Relaxed crystal structures

Ag2MnCl4 (P-42m), relaxed in r2SCAN+U+rVV10:
{"group": "P-42m", "cell": {"a": 5.457, "c": 6.017}, "sites": [["Ag", "2e", 0.5, 0, 0], ["Mn", "1b", 0.5, 0.5, 0.5], ["Cl", "4n", 0.2426, 0.2426, 0.2826]]}

MnCl3 (C2/m), relaxed in r2SCAN+U+rVV10:
{"group": "C2/m", "cell": {"a": 6.384, "b": 10.097, "c": 6.349, "beta": 114.5}, "sites": [["Mn", "4g", 0, 0.1706, 0], ["Cl", "4i", 0.2186, 0, 0.2399], ["Cl", "8j", 0.2444, 0.3243, 0.2338]]}

MnNbCl6 (R3), relaxed in r2SCAN+U+rVV10:
{"group": "R3", "cell": {"a": 6.289, "c": 17.412}, "sites": [["Nb", "3a", 0, 0, 0.3333], ["Mn", "3a", 0, 0, 0.6652], ["Cl", "9b", 0.3468, 0.3585, 0.0802], ["Cl", "9b", 0.643, 0.6568, 0.9191]]}

MnRuCl6 (R3), relaxed in r2SCAN+U+rVV10:
{"group": "R3", "cell": {"a": 6.164, "c": 16.997}, "sites": [["Ru", "3a", 0, 0, 0.3333], ["Mn", "3a", 0, 0, 0.6655], ["Cl", "9b", 0.3412, 0.3612, 0.0795], ["Cl", "9b", 0.6422, 0.6654, 0.9203]]}

MnNbCl6 (R-3), relaxed in r2SCAN+U+rVV10:
{"group": "R-3", "cell": {"a": 6.134, "c": 16.96}, "sites": [["Nb", "3a", 0, 0, 0], ["Mn", "3b", 0, 0, 0.5], ["Cl", "18f", 0.3235, 0.3218, 0.0822]]}

MnNbCl6 (P312), relaxed in r2SCAN+U+rVV10:
{"group": "P312", "cell": {"a": 6.27, "c": 5.846}, "sites": [["Nb", "1c", "1/3", "2/3", 0], ["Mn", "1e", "2/3", "1/3", 0], ["Cl", "6l", 0.3431, 0.3558, 0.24]]}

MnNbCl6 (P2/m), relaxed in r2SCAN+U+rVV10:
{"group": "P2/m", "cell": {"a": 6.151, "b": 10.749, "c": 6.191, "beta": 107.26}, "sites": [["Nb", "2i", 0, 0.1411, 0], ["Mn", "2j", 0.5, 0.3508, 0], ["Cl", "2m", 0.2516, 0, 0.2684], ["Cl", "2n", 0.7262, 0.5, 0.2599], ["Cl", "4o", 0.2353, 0.3058, 0.2303], ["Cl", "4o", 0.7583, 0.1563, 0.2322]]}

MnNbCl6 (C2/c), relaxed in r2SCAN+U+rVV10:
{"group": "C2/c", "cell": {"a": 6.211, "b": 11.044, "c": 11.582, "beta": 90.43}, "sites": [["Mn", "4e", 0, 0.0092, 0.25], ["Nb", "4e", 0, 0.3304, 0.25], ["Cl", "8f", 0.1515, 0.1746, 0.1278], ["Cl", "8f", 0.1698, 0.4879, 0.1296], ["Cl", "8f", 0.1872, 0.1597, 0.6292]]}

MnMoCl6 (P1), relaxed in r2SCAN+U+rVV10:
{"group": "P1", "cell": {"a": 6.221, "b": 6.249, "c": 6.774, "alpha": 63.38, "beta": 62.87, "gamma": 60.98}, "sites": [["Mn", "1a", 0, 0, 0], ["Mo", "1a", 0.3368, 0.3437, 0.0055], ["Cl", "1a", 0.1052, 0.736, 0.7614], ["Cl", "1a", 0.2448, 0.5797, 0.2452], ["Cl", "1a", 0.4058, 0.1081, 0.7684], ["Cl", "1a", 0.5754, 0.9547, 0.248], ["Cl", "1a", 0.7326, 0.4098, 0.7621], ["Cl", "1a", 0.9496, 0.2488, 0.2423]]}
